Relaxed crystal structures

CdAlBiTe (R3m), relaxed in r2SCAN:
{"group": "R3m", "cell": {"a": 4.546, "c": 22.499}, "sites": [["Cd", "3a", 0, 0, 0], ["Al", "3a", 0, 0, 0.499], ["Bi", "3a", 0, 0, 0.1272], ["Te", "3a", 0, 0, 0.6174]]}

Ag2GaAlTe4 (I-4), relaxed in r2SCAN:
{"group": "I-4", "cell": {"a": 6.374, "c": 12.095}, "sites": [["Ag", "2a", 0, 0, 0], ["Ag", "2c", 0, 0.5, 0.25], ["Ga", "2b", 0, 0, 0.5], ["Al", "2d", 0, 0.5, 0.75], ["Te", "8g", 0.2294, 0.2501, 0.6255]]}

AgAlTe2 (I-42d), relaxed in HSEsol:
{"group": "I-42d", "cell": {"a": 6.305, "c": 11.999}, "sites": [["Ag", "4a", 0, 0, 0], ["Al", "4b", 0, 0, 0.5], ["Te", "8d", 0.2704, 0.25, 0.125]]}
